Relaxed structures from a DFT study of interstitial Se inside the layer in free-standing monolayer 2H-MoSe2

They can include metastable forms and reference structures, such as a clean host or a free molecule. Learned potentials proposed many of the starting structures, and made any amorphous part.

A slab (Mo36Se73), relaxed in HSE06:
109
Lattice="19.6876 0 0 -9.8438 17.05 0 0 0 19" pbc="T T F"
Se -7.792 15.865 7.471
Se 6.572 1.898 7.846
Se 9.85 1.898 7.85
Se -0.002 2.141 7.841
Se 8.21 4.736 7.848
Se 1.653 4.845 7.829
Se -1.651 4.975 7.768
Se -3.296 7.639 7.84
Se 3.294 7.603 7.842
Se 6.573 7.572 7.848
Se 9.848 7.572 7.848
Se 13.125 7.57 7.85
Se 0.015 7.663 7.838
Se -4.903 10.408 7.836
Se -1.635 10.434 7.838
Se 1.63 10.426 7.834
Se 4.906 10.395 7.842
Se 11.486 10.41 7.846
Se -3.231 13.232 7.828
Se -0.01 13.249 7.838
Se 3.215 13.205 7.838
Se 6.475 13.196 7.829
Se 4.71 15.992 7.768
Se 7.99 15.981 7.841
Se -1.622 16.092 7.836
Se 1.58 16.084 7.841
Se 16.528 1.824 7.931
Se 3.257 1.866 7.887
Se 13.146 1.885 7.855
Se 4.923 4.73 7.859
Se 11.494 4.73 7.851
Se 14.784 4.723 7.855
Se 8.209 10.421 7.859
Se -6.47 13.187 7.853
Se 9.856 13.296 7.886
Se -4.812 16.059 7.853
Mo 18.391 0.749 9.498
Mo 4.931 2.823 9.499
Mo 8.211 2.844 9.499
Mo 11.499 2.833 9.499
Mo 14.797 2.823 9.499
Mo 1.671 3 9.499
Mo -1.597 3.248 9.498
Mo 3.287 5.729 9.499
Mo 6.571 5.68 9.499
Mo 9.851 5.679 9.499
Mo 13.139 5.675 9.499
Mo -3.289 5.768 9.499
Mo -0.003 5.804 9.499
Mo -4.927 8.543 9.499
Mo 4.929 8.52 9.499
Mo 8.21 8.518 9.499
Mo 11.486 8.516 9.499
Mo -1.639 8.568 9.499
Mo 1.654 8.563 9.499
Mo -6.531 11.317 9.499
Mo 3.255 11.336 9.499
Mo 6.526 11.339 9.499
Mo -3.265 11.362 9.499
Mo -0.003 11.368 9.499
Mo 9.864 11.368 9.499
Mo 8.081 14.103 9.499
Mo -8.052 14.21 9.499
Mo -4.832 14.156 9.499
Mo -1.628 14.196 9.499
Mo 1.604 14.185 9.499
Mo 4.816 14.15 9.499
Se -8.963 16.543 9.499
Mo 6.233 16.809 9.498
Mo -6.488 16.917 9.499
Mo -3.222 17.048 9.499
Mo -0.018 17.045 9.499
Mo 3.205 17.014 9.499
Se 16.528 1.824 11.066
Se 3.256 1.866 11.111
Se 9.851 1.898 11.148
Se 13.146 1.885 11.142
Se 4.923 4.73 11.139
Se 8.21 4.736 11.15
Se 11.494 4.73 11.146
Se 14.784 4.723 11.142
Se 6.573 7.572 11.15
Se 9.848 7.572 11.15
Se 13.125 7.57 11.148
Se 8.209 10.421 11.139
Se -6.47 13.187 11.145
Se 9.856 13.296 11.111
Se -4.811 16.059 11.145
Se 6.572 1.898 11.152
Se -0.001 2.141 11.156
Se 1.652 4.845 11.168
Se -1.651 4.975 11.229
Se -3.296 7.639 11.157
Se 3.294 7.603 11.155
Se 0.015 7.663 11.16
Se -4.903 10.408 11.162
Se -1.635 10.434 11.16
Se 1.63 10.426 11.164
Se 4.906 10.395 11.155
Se 11.486 10.41 11.152
Se -3.231 13.232 11.17
Se -0.01 13.249 11.16
Se 3.215 13.206 11.16
Se 6.475 13.196 11.168
Se 4.711 15.993 11.229
Se 7.99 15.981 11.156
Se -1.622 16.092 11.162
Se 1.581 16.084 11.157
Se -7.79 15.864 11.529

A slab (Mo36Se73, net moment 2 μB), relaxed in HSE06:
109
Lattice="19.6876 0 0 -9.8438 17.05 0 0 0 19" pbc="T T F"
Se -7.774 15.855 7.472
Se 6.569 1.9 7.844
Se 0.014 2.126 7.847
Se 1.652 4.877 7.801
Se -1.644 4.961 7.769
Se -3.295 7.629 7.843
Se 3.294 7.61 7.843
Se 6.57 7.573 7.847
Se 0.011 7.667 7.838
Se -4.903 10.402 7.84
Se -1.634 10.431 7.838
Se 1.628 10.426 7.835
Se 4.9 10.392 7.843
Se 11.482 10.41 7.844
Se -6.454 13.179 7.849
Se -3.22 13.226 7.826
Se -0.007 13.249 7.838
Se 3.209 13.207 7.838
Se 6.445 13.181 7.8
Se -4.797 16.05 7.849
Se 4.725 15.993 7.769
Se 8.01 15.974 7.847
Se -1.617 16.095 7.841
Se 1.589 16.089 7.843
Se 16.537 1.819 7.934
Se 3.247 1.859 7.909
Se 9.851 1.9 7.851
Se 13.148 1.887 7.856
Se 4.92 4.734 7.859
Se 8.208 4.737 7.85
Se 11.493 4.731 7.851
Se 14.784 4.72 7.856
Se 9.845 7.573 7.85
Se 13.123 7.568 7.85
Se 8.204 10.422 7.859
Se 9.857 13.309 7.909
Mo 6.622 0.003 9.5
Mo 9.834 -0.001 9.5
Mo 18.413 0.736 9.5
Mo 4.937 2.83 9.5
Mo 8.21 2.844 9.5
Mo 11.5 2.835 9.5
Mo 14.797 2.824 9.499
Mo 1.678 3.081 9.499
Mo -1.584 3.241 9.499
Mo 3.284 5.737 9.5
Mo 6.568 5.684 9.5
Mo 9.851 5.679 9.5
Mo 13.138 5.673 9.5
Mo -3.287 5.754 9.499
Mo -0.001 5.809 9.5
Mo -4.927 8.534 9.5
Mo 4.927 8.522 9.5
Mo 8.205 8.52 9.5
Mo 11.486 8.518 9.5
Mo -1.642 8.566 9.5
Mo 1.651 8.564 9.5
Mo 3.252 11.338 9.5
Mo 6.517 11.337 9.5
Mo 13.152 11.313 9.5
Mo -3.26 11.359 9.5
Mo -0.003 11.368 9.5
Mo 9.861 11.359 9.5
Mo -4.816 14.147 9.5
Mo 4.812 14.146 9.5
Mo 8.013 14.056 9.499
Mo -8.016 14.214 9.5
Mo -1.623 14.194 9.5
Mo 1.604 14.189 9.5
Se -8.945 16.529 9.5
Mo 6.245 16.801 9.499
Mo -6.475 16.885 9.5
Mo 3.218 17.019 9.5
Se 16.536 1.819 11.065
Se 3.246 1.859 11.091
Se 9.851 1.9 11.149
Se 13.148 1.887 11.143
Se 4.92 4.734 11.14
Se 8.208 4.737 11.15
Se 11.493 4.731 11.148
Se 14.784 4.72 11.143
Se 9.845 7.573 11.149
Se 13.123 7.568 11.149
Se 8.204 10.422 11.14
Se 9.857 13.309 11.09
Se -4.797 16.05 11.15
Se 6.569 1.9 11.156
Se 0.014 2.126 11.152
Se 1.652 4.877 11.199
Se -1.644 4.961 11.23
Se -3.295 7.629 11.156
Se 3.294 7.61 11.157
Se 6.57 7.573 11.152
Se 0.01 7.666 11.161
Se -4.903 10.402 11.159
Se -1.634 10.431 11.162
Se 1.628 10.426 11.165
Se 4.9 10.392 11.157
Se 11.482 10.41 11.156
Se -6.454 13.179 11.15
Se -3.22 13.226 11.174
Se -0.007 13.249 11.162
Se 3.209 13.207 11.162
Se 6.445 13.181 11.199
Se 4.725 15.993 11.23
Se 8.01 15.974 11.152
Se -1.617 16.095 11.159
Se 1.589 16.089 11.157
Se -7.773 15.854 11.528

A slab (Mo36Se73), relaxed in HSE06:
109
Lattice="19.6876 0 0 -9.8438 17.05 0 0 0 19" pbc="T T F"
Se -7.772 15.853 7.47
Se 6.57 1.899 7.848
Se 0.008 2.13 7.846
Se 1.652 4.87 7.81
Se -1.646 4.964 7.773
Se -3.295 7.631 7.846
Se 3.295 7.608 7.846
Se 0.012 7.666 7.841
Se -4.902 10.403 7.842
Se -1.633 10.431 7.841
Se 1.629 10.426 7.838
Se 4.903 10.393 7.846
Se 11.484 10.41 7.847
Se -3.22 13.226 7.829
Se -0.006 13.249 7.841
Se 3.211 13.206 7.841
Se 6.453 13.185 7.81
Se 4.722 15.993 7.773
Se 8.004 15.978 7.846
Se -1.616 16.093 7.842
Se 1.588 16.088 7.846
Se 16.534 1.821 7.936
Se 3.25 1.858 7.906
Se 9.851 1.9 7.853
Se 13.148 1.886 7.859
Se 4.921 4.732 7.862
Se 8.209 4.736 7.853
Se 11.493 4.731 7.855
Se 14.784 4.721 7.859
Se 6.571 7.573 7.851
Se 9.846 7.573 7.853
Se 13.124 7.569 7.853
Se 8.206 10.422 7.862
Se -6.455 13.18 7.853
Se 9.86 13.306 7.906
Se -4.798 16.05 7.853
Mo 6.623 0.001 9.502
Mo 18.409 0.738 9.501
Mo 4.936 2.829 9.502
Mo 8.211 2.843 9.503
Mo 11.5 2.835 9.503
Mo 14.797 2.824 9.503
Mo 1.675 3.061 9.502
Mo -1.587 3.241 9.502
Mo 3.286 5.734 9.502
Mo 6.569 5.683 9.503
Mo 9.851 5.679 9.503
Mo 13.139 5.673 9.503
Mo -3.287 5.756 9.503
Mo -0.002 5.809 9.502
Mo -4.926 8.536 9.503
Mo 4.928 8.521 9.503
Mo 8.207 8.52 9.503
Mo 11.487 8.517 9.503
Mo -1.64 8.566 9.503
Mo 1.652 8.564 9.503
Mo -6.533 11.314 9.502
Mo 3.253 11.337 9.503
Mo 6.521 11.337 9.502
Mo -3.26 11.359 9.503
Mo -0.002 11.368 9.503
Mo 9.862 11.361 9.502
Mo -4.816 14.147 9.503
Mo 4.813 14.147 9.502
Mo 8.031 14.069 9.502
Mo -8.021 14.215 9.502
Mo -1.623 14.194 9.503
Mo 1.606 14.188 9.503
Se -8.946 16.533 9.496
Mo 6.244 16.803 9.502
Mo -6.477 16.888 9.502
Mo -0.011 17.048 9.503
Mo 3.215 17.019 9.503
Se 16.534 1.821 11.068
Se 3.249 1.858 11.098
Se 13.148 1.886 11.146
Se 4.92 4.732 11.143
Se 14.784 4.72 11.146
Se 8.206 10.422 11.143
Se 9.86 13.306 11.098
Se 6.57 1.899 11.157
Se 9.851 1.9 11.152
Se 0.009 2.128 11.157
Se 8.209 4.736 11.153
Se 11.493 4.731 11.151
Se 1.652 4.869 11.194
Se -1.645 4.964 11.232
Se -3.295 7.631 11.16
Se 3.295 7.608 11.159
Se 6.571 7.573 11.155
Se 9.846 7.573 11.153
Se 13.124 7.569 11.152
Se 0.012 7.666 11.165
Se -4.902 10.403 11.163
Se -1.633 10.431 11.164
Se 1.63 10.426 11.168
Se 4.903 10.393 11.159
Se 11.484 10.41 11.157
Se -6.456 13.18 11.152
Se -3.22 13.226 11.177
Se -0.006 13.249 11.164
Se 3.211 13.207 11.165
Se 6.453 13.185 11.194
Se 4.723 15.993 11.232
Se 8.006 15.978 11.157
Se -4.798 16.05 11.152
Se -1.617 16.093 11.163
Se 1.588 16.088 11.16
Se -7.777 15.856 11.53

A slab (Mo36Se73, charge -1, net moment 3 μB), relaxed in r2SCAN+rVV10:
109
Lattice="19.822 0 0 -9.911 17.1663 0 0 0 19" pbc="T T F"
Se 16.291 2.497 7.392
Se 8.657 15.719 7.391
Se 0.204 2.025 7.579
Se -1.634 5.034 7.657
Se -8.019 16.094 7.657
Se 3.41 1.911 7.777
Se 1.709 4.857 7.778
Se 14.791 4.895 7.843
Se 0.022 7.729 7.843
Se 9.983 13.221 7.842
Se -4.858 16.181 7.843
Se 6.656 1.909 7.891
Se 9.908 1.899 7.944
Se 4.996 4.791 7.879
Se 8.273 4.773 7.932
Se 11.544 4.766 7.942
Se 6.619 7.638 7.932
Se 9.908 7.627 7.948
Se -3.325 7.726 7.854
Se 3.33 7.67 7.891
Se 13.194 7.661 7.915
Se -4.944 10.496 7.905
Se -1.645 10.527 7.898
Se 1.651 10.516 7.917
Se 4.948 10.491 7.944
Se 8.249 10.474 7.942
Se 11.58 10.455 7.915
Se -6.534 13.283 7.854
Se -3.268 13.338 7.898
Se 0.002 13.352 7.942
Se -1.629 16.198 7.917
Se 13.146 1.838 7.952
Se 3.271 13.339 7.983
Se 6.514 13.326 7.951
Se 1.625 16.19 7.983
Se 4.899 16.179 8.044
Se 17.757 0.714 8.44
Mo -1.687 3.11 9.19
Mo -9.712 17.01 9.19
Mo 1.718 2.898 9.359
Mo 0.011 5.777 9.428
Mo -6.554 17.147 9.428
Mo 4.976 2.859 9.509
Mo 14.82 2.947 9.453
Mo 3.313 5.739 9.509
Mo -3.288 5.795 9.454
Mo -1.651 8.612 9.529
Mo 1.657 8.598 9.548
Mo 8.311 14.221 9.452
Mo -8.188 14.281 9.454
Mo -4.93 14.29 9.529
Mo -3.288 17.163 9.548
Mo 8.259 2.864 9.586
Mo 11.546 2.858 9.601
Mo 6.612 5.724 9.575
Mo 9.906 5.723 9.602
Mo 13.196 5.774 9.575
Mo -4.959 8.604 9.564
Mo 4.959 8.58 9.586
Mo 8.259 8.577 9.602
Mo 11.568 8.585 9.597
Mo -6.59 11.429 9.564
Mo -3.297 11.447 9.568
Mo -0.01 11.44 9.586
Mo 3.279 11.413 9.608
Mo 6.597 11.43 9.601
Mo 9.947 11.401 9.575
Mo -1.659 14.298 9.586
Mo 1.609 14.28 9.639
Mo -0.039 17.159 9.609
Mo 4.873 14.269 9.686
Mo 3.231 17.112 9.686
Mo 6.208 16.937 9.965
Se -0.066 1.868 10.808
Se 16.56 2.034 11.018
Se 8.389 16.185 11.017
Se 3.259 1.9 11.087
Se 1.623 4.732 11.087
Se -1.629 4.771 11.054
Se 14.899 4.803 11.147
Se 9.958 13.361 11.146
Se -8.245 16.23 11.054
Se 6.58 1.906 11.208
Se 13.254 1.951 11.222
Se 4.929 4.753 11.187
Se 8.246 4.767 11.248
Se 11.571 4.777 11.249
Se -3.286 7.627 11.182
Se -0.003 7.607 11.161
Se 3.289 7.606 11.208
Se 6.601 7.617 11.248
Se 13.229 7.647 11.248
Se -4.946 10.495 11.23
Se -1.662 10.475 11.227
Se 1.625 10.455 11.247
Se 8.272 10.492 11.249
Se 11.586 10.493 11.248
Se -3.322 13.35 11.227
Se -6.6 13.367 11.181
Se 6.666 13.363 11.221
Se -4.976 16.22 11.161
Se -1.696 16.206 11.247
Se 9.895 1.913 11.26
Se 9.913 7.63 11.26
Se 4.953 10.472 11.26
Se -0.046 13.324 11.27
Se 3.233 13.268 11.303
Se 1.544 16.191 11.303
Se 4.644 16.031 11.609

A slab (Mo36Se73, charge -1, net moment 1 μB), relaxed in r2SCAN+rVV10:
109
Lattice="19.822 0 0 -9.911 17.1663 0 0 0 19" pbc="T T F"
Se 16.289 2.507 7.383
Se 8.667 15.713 7.382
Se 0.203 2.024 7.593
Se -1.636 5.031 7.669
Se -8.021 16.093 7.67
Se 3.408 1.91 7.79
Se 1.708 4.855 7.79
Se 6.655 1.907 7.904
Se 4.994 4.789 7.892
Se 8.271 4.772 7.945
Se 14.791 4.888 7.857
Se 6.618 7.636 7.945
Se -3.326 7.725 7.867
Se 0.022 7.727 7.857
Se 3.329 7.669 7.904
Se 13.194 7.659 7.927
Se -4.944 10.495 7.918
Se -1.644 10.526 7.912
Se 1.652 10.516 7.93
Se 11.579 10.455 7.927
Se 9.978 13.224 7.857
Se -6.535 13.283 7.867
Se -3.268 13.338 7.912
Se -4.859 16.181 7.856
Se -1.629 16.198 7.93
Se 13.145 1.841 7.962
Se 9.906 1.898 7.956
Se 11.542 4.767 7.954
Se 9.907 7.626 7.961
Se 4.946 10.489 7.956
Se 8.249 10.471 7.954
Se 3.275 13.34 7.997
Se 6.517 13.322 7.962
Se 0.005 13.353 7.956
Se 1.628 16.191 7.997
Se 4.902 16.181 8.054
Se 17.752 0.711 8.445
Mo -1.691 3.104 9.197
Mo -9.718 17.009 9.198
Mo 1.716 2.897 9.372
Mo 0.01 5.774 9.441
Mo -6.556 17.146 9.441
Mo 4.974 2.858 9.523
Mo 14.818 2.94 9.468
Mo 3.311 5.738 9.523
Mo -3.289 5.793 9.466
Mo -1.652 8.61 9.541
Mo 8.304 14.221 9.468
Mo -8.189 14.28 9.466
Mo -4.931 14.29 9.541
Mo 8.258 2.863 9.599
Mo 11.544 2.858 9.613
Mo 6.61 5.723 9.588
Mo 9.905 5.723 9.615
Mo 13.195 5.772 9.588
Mo -4.959 8.603 9.576
Mo 1.657 8.597 9.561
Mo 4.958 8.579 9.599
Mo 8.258 8.575 9.615
Mo 11.567 8.584 9.609
Mo -6.591 11.429 9.576
Mo -3.297 11.447 9.581
Mo -0.009 11.44 9.6
Mo 3.28 11.413 9.622
Mo 6.596 11.427 9.613
Mo 9.946 11.4 9.588
Mo -1.658 14.298 9.6
Mo -3.288 17.162 9.561
Mo -0.038 17.16 9.621
Mo 1.613 14.282 9.652
Mo 4.883 14.267 9.697
Mo 3.235 17.119 9.697
Mo 6.216 16.939 9.972
Se -0.068 1.867 10.82
Se 16.557 2.03 11.029
Se 8.387 16.183 11.029
Se 3.257 1.898 11.101
Se 1.622 4.73 11.101
Se -1.631 4.765 11.063
Se -8.25 16.23 11.063
Se 6.579 1.904 11.221
Se 13.25 1.954 11.236
Se 4.928 4.751 11.2
Se 14.898 4.8 11.159
Se -3.287 7.626 11.195
Se -0.004 7.605 11.173
Se 3.288 7.604 11.222
Se -4.946 10.494 11.242
Se -1.661 10.474 11.239
Se -3.322 13.35 11.239
Se -6.601 13.366 11.194
Se 6.667 13.357 11.237
Se 9.956 13.361 11.159
Se -4.977 16.219 11.173
Se 9.893 1.913 11.273
Se 8.245 4.766 11.261
Se 11.57 4.777 11.262
Se 6.6 7.616 11.261
Se 9.913 7.629 11.272
Se 13.229 7.646 11.261
Se 1.626 10.455 11.26
Se 4.952 10.47 11.273
Se 8.271 10.49 11.262
Se 11.585 10.492 11.261
Se -0.044 13.325 11.283
Se 3.238 13.27 11.314
Se -1.695 16.206 11.26
Se 1.55 16.194 11.315
Se 4.653 16.037 11.618

A slab (Mo36Se73, charge -1, net moment 1 μB), relaxed in r2SCAN+rVV10:
109
Lattice="19.822 0 0 -9.911 17.1663 0 0 0 19" pbc="T T F"
Se -7.857 15.979 7.45
Se 6.606 1.916 7.839
Se 9.917 1.911 7.845
Se -0.001 2.161 7.839
Se 8.269 4.767 7.845
Se 11.587 4.756 7.848
Se 1.666 4.906 7.801
Se -1.652 5.02 7.757
Se 6.617 7.624 7.843
Se 9.919 7.621 7.845
Se 13.219 7.621 7.844
Se -3.316 7.711 7.828
Se 0.01 7.729 7.836
Se 3.315 7.664 7.837
Se -4.942 10.488 7.831
Se -1.652 10.519 7.829
Se 1.634 10.503 7.828
Se 4.933 10.464 7.837
Se 11.56 10.485 7.839
Se -6.519 13.282 7.843
Se -3.261 13.329 7.819
Se -0.022 13.343 7.83
Se 3.224 13.296 7.835
Se 6.497 13.273 7.803
Se 4.745 16.09 7.757
Se 8.051 16.087 7.846
Se -4.852 16.175 7.845
Se -1.642 16.207 7.831
Se 1.581 16.189 7.832
Se 16.655 1.826 7.928
Se 3.259 1.878 7.895
Se 13.239 1.878 7.852
Se 4.953 4.768 7.852
Se 14.912 4.756 7.86
Se 8.259 10.492 7.853
Se 9.92 13.398 7.892
Mo 6.657 0.006 9.499
Mo 18.528 0.758 9.499
Mo 11.579 2.844 9.499
Mo 14.894 2.83 9.499
Mo 4.959 2.852 9.5
Mo 8.263 2.861 9.5
Mo 1.677 3.086 9.499
Mo -1.611 3.295 9.499
Mo 6.615 5.721 9.5
Mo 9.927 5.713 9.5
Mo 13.24 5.715 9.499
Mo -3.27 5.842 9.499
Mo 3.309 5.778 9.5
Mo 0.007 5.851 9.499
Mo -4.96 8.608 9.499
Mo -1.66 8.647 9.499
Mo 1.663 8.631 9.5
Mo 4.96 8.58 9.5
Mo 8.265 8.577 9.5
Mo 11.568 8.578 9.499
Mo -6.583 11.401 9.499
Mo -3.292 11.45 9.499
Mo 3.271 11.414 9.5
Mo 6.563 11.412 9.5
Mo 9.924 11.441 9.499
Mo -0.011 11.454 9.5
Mo 4.846 14.239 9.499
Mo 8.087 14.162 9.499
Mo -8.097 14.324 9.498
Mo -4.871 14.258 9.499
Mo -1.649 14.297 9.499
Mo 1.597 14.284 9.5
Se -9.038 16.658 9.502
Mo 6.263 16.912 9.499
Mo -6.548 17.017 9.498
Mo 3.225 17.093 9.499
Mo -0.024 17.161 9.499
Se 16.656 1.826 11.068
Se 3.258 1.877 11.104
Se 13.239 1.878 11.146
Se 4.953 4.767 11.147
Se 11.587 4.755 11.15
Se 14.912 4.756 11.138
Se 8.26 10.492 11.146
Se 9.921 13.399 11.106
Se 6.606 1.916 11.16
Se 9.917 1.911 11.154
Se -0.002 2.161 11.158
Se 8.269 4.767 11.155
Se 1.665 4.905 11.198
Se -1.652 5.02 11.241
Se 6.617 7.624 11.157
Se 9.919 7.621 11.154
Se 13.219 7.621 11.154
Se -3.316 7.711 11.17
Se 0.01 7.729 11.164
Se 3.315 7.664 11.163
Se -4.943 10.488 11.166
Se -1.653 10.519 11.17
Se 1.634 10.503 11.171
Se 4.933 10.465 11.163
Se 11.56 10.485 11.159
Se -6.52 13.282 11.153
Se -3.261 13.329 11.179
Se -0.022 13.343 11.169
Se 3.224 13.297 11.164
Se 6.497 13.274 11.196
Se 4.745 16.09 11.241
Se 8.051 16.087 11.152
Se -4.853 16.175 11.152
Se -1.643 16.207 11.168
Se 1.582 16.189 11.167
Se -7.854 15.977 11.55

A slab (Mo36Se73, charge -1, net moment 1 μB), relaxed in HSE06:
109
Lattice="19.6876 0 0 -9.8438 17.05 0 0 0 19" pbc="T T F"
Se -7.785 15.86 7.472
Se 6.568 1.901 7.843
Se 1.66 4.888 7.796
Se -1.636 4.988 7.769
Se 3.297 7.614 7.842
Se 6.576 7.57 7.848
Se -3.29 7.658 7.833
Se 0.012 7.678 7.841
Se -4.907 10.412 7.84
Se -1.639 10.444 7.835
Se 1.624 10.429 7.832
Se 4.898 10.388 7.842
Se 11.482 10.411 7.843
Se -6.462 13.184 7.849
Se -3.231 13.232 7.823
Se -0.02 13.247 7.835
Se 3.2 13.201 7.841
Se 6.44 13.169 7.796
Se 4.705 15.973 7.769
Se -4.806 16.054 7.849
Se -1.628 16.094 7.84
Se 1.566 16.07 7.833
Se 16.56 1.805 7.935
Se 3.241 1.861 7.91
Se 9.856 1.894 7.852
Se 13.158 1.857 7.864
Se 0.011 2.148 7.861
Se 4.925 4.735 7.86
Se 8.219 4.732 7.851
Se 11.514 4.719 7.854
Se 14.815 4.725 7.865
Se 9.855 7.566 7.851
Se 13.132 7.567 7.852
Se 8.206 10.418 7.86
Se 9.852 13.313 7.91
Se 7.988 15.966 7.861
Mo 6.614 0.004 9.499
Mo 18.405 0.74 9.499
Mo 4.937 2.831 9.499
Mo 8.212 2.838 9.499
Mo 11.506 2.822 9.499
Mo 14.809 2.815 9.499
Mo 1.681 3.099 9.499
Mo -1.598 3.267 9.499
Mo 3.29 5.744 9.499
Mo 6.576 5.681 9.499
Mo 9.865 5.671 9.499
Mo 13.154 5.674 9.499
Mo -3.247 5.806 9.499
Mo 0.014 5.817 9.499
Mo -4.923 8.546 9.499
Mo 4.93 8.52 9.499
Mo 8.212 8.515 9.499
Mo 11.492 8.519 9.499
Mo -1.646 8.587 9.499
Mo 1.653 8.573 9.499
Mo 3.246 11.332 9.499
Mo 6.514 11.328 9.499
Mo 13.147 11.319 9.499
Mo -3.265 11.369 9.499
Mo -0.009 11.372 9.499
Mo 9.861 11.359 9.499
Mo 7.999 14.045 9.499
Mo 4.812 14.13 9.499
Mo -8.023 14.221 9.499
Mo -4.824 14.152 9.499
Mo -1.635 14.193 9.499
Mo 1.584 14.182 9.499
Se -8.958 16.536 9.5
Mo 6.215 16.801 9.499
Mo -6.485 16.887 9.499
Mo -0.019 17.04 9.499
Mo 3.192 16.96 9.499
Se 16.56 1.805 11.063
Se 3.241 1.861 11.088
Se 9.856 1.894 11.146
Se 13.158 1.857 11.134
Se 0.012 2.148 11.137
Se 4.925 4.735 11.137
Se 8.219 4.732 11.147
Se 11.514 4.719 11.143
Se 14.815 4.725 11.133
Se 6.576 7.57 11.15
Se 9.855 7.566 11.147
Se 13.132 7.567 11.146
Se 8.206 10.418 11.138
Se -6.462 13.184 11.149
Se 9.852 13.313 11.088
Se 7.988 15.966 11.137
Se -4.806 16.055 11.148
Se 6.568 1.901 11.154
Se 1.66 4.888 11.201
Se -1.636 4.988 11.229
Se 3.296 7.614 11.155
Se -3.29 7.658 11.165
Se 0.012 7.678 11.156
Se -4.907 10.412 11.158
Se -1.639 10.444 11.162
Se 1.623 10.429 11.165
Se 4.898 10.388 11.156
Se 11.482 10.411 11.155
Se -3.231 13.232 11.174
Se -0.02 13.247 11.163
Se 3.2 13.201 11.157
Se 6.44 13.169 11.202
Se 4.705 15.973 11.229
Se -1.628 16.094 11.158
Se 1.566 16.07 11.165
Se -7.783 15.86 11.528

A slab (Mo36Se73, charge -1, net moment 3 μB), relaxed in HSE06:
109
Lattice="19.6876 0 0 -9.8438 17.05 0 0 0 19" pbc="T T F"
Se 16.188 2.477 7.404
Se 8.599 15.622 7.405
Se 0.203 2.011 7.593
Se -1.626 5.01 7.66
Se -7.958 15.979 7.66
Se 3.389 1.899 7.784
Se 1.698 4.826 7.784
Se 0.022 7.679 7.85
Se -4.822 16.071 7.85
Se 6.612 1.896 7.898
Se 9.84 1.887 7.95
Se 8.217 4.742 7.94
Se 11.465 4.736 7.95
Se 4.962 4.759 7.887
Se 14.688 4.865 7.851
Se 3.308 7.62 7.898
Se 6.574 7.586 7.94
Se 13.103 7.611 7.924
Se -3.304 7.678 7.862
Se -4.911 10.425 7.914
Se 1.639 10.445 7.923
Se 4.914 10.419 7.95
Se 8.193 10.402 7.95
Se 11.502 10.384 7.924
Se -1.635 10.457 7.905
Se 9.916 13.129 7.852
Se -6.488 13.191 7.862
Se -3.246 13.248 7.905
Se 0.001 13.261 7.948
Se -1.619 16.088 7.923
Se 13.055 1.826 7.957
Se 9.841 7.576 7.957
Se 3.246 13.245 7.987
Se 6.468 13.233 7.957
Se 1.61 16.079 7.987
Se 4.856 16.065 8.047
Se 17.652 0.719 8.463
Mo -1.67 3.1 9.189
Mo -9.634 16.895 9.189
Mo 1.709 2.881 9.359
Mo 14.719 2.929 9.45
Mo 0.01 5.741 9.426
Mo -6.507 17.03 9.426
Mo 4.943 2.839 9.509
Mo 3.29 5.702 9.509
Mo -3.267 5.76 9.454
Mo 1.646 8.54 9.547
Mo -1.64 8.555 9.529
Mo 8.254 14.124 9.45
Mo -8.13 14.182 9.454
Mo -4.896 14.193 9.529
Mo -3.265 17.047 9.547
Mo 8.203 2.846 9.586
Mo 11.467 2.839 9.601
Mo 6.567 5.686 9.576
Mo 9.839 5.685 9.603
Mo 13.106 5.736 9.575
Mo -4.926 8.547 9.565
Mo 4.925 8.522 9.586
Mo 8.202 8.519 9.603
Mo 11.489 8.528 9.599
Mo 3.256 11.334 9.607
Mo 9.879 11.324 9.576
Mo -6.545 11.352 9.565
Mo -3.275 11.37 9.569
Mo -0.01 11.363 9.586
Mo 6.552 11.352 9.6
Mo -1.649 14.201 9.586
Mo 1.597 14.183 9.637
Mo -0.04 17.043 9.607
Mo 4.837 14.165 9.682
Mo 3.201 16.997 9.682
Mo 6.161 16.818 9.959
Se -0.066 1.856 10.797
Se 16.457 2.027 11.004
Se -1.617 4.743 11.047
Se -8.185 16.119 11.047
Se 8.343 16.08 11.004
Se 3.237 1.886 11.079
Se 1.612 4.701 11.079
Se 14.8 4.77 11.138
Se 9.89 13.274 11.138
Se 6.535 1.893 11.201
Se 13.166 1.939 11.21
Se 4.895 4.72 11.179
Se 8.189 4.735 11.242
Se 11.493 4.745 11.242
Se -3.264 7.577 11.175
Se -0.003 7.556 11.153
Se 3.266 7.554 11.201
Se 6.555 7.566 11.242
Se 13.139 7.595 11.243
Se -4.912 10.425 11.225
Se -1.65 10.404 11.22
Se 1.613 10.384 11.239
Se 8.215 10.422 11.243
Se 11.507 10.423 11.243
Se -6.555 13.276 11.175
Se -3.299 13.26 11.22
Se 6.622 13.273 11.21
Se -4.942 16.111 11.153
Se -1.685 16.097 11.239
Se 9.826 1.9 11.252
Se 9.846 7.579 11.253
Se 4.918 10.401 11.252
Se -0.046 13.234 11.262
Se 3.208 13.176 11.294
Se 1.531 16.081 11.294
Se 4.603 15.918 11.596
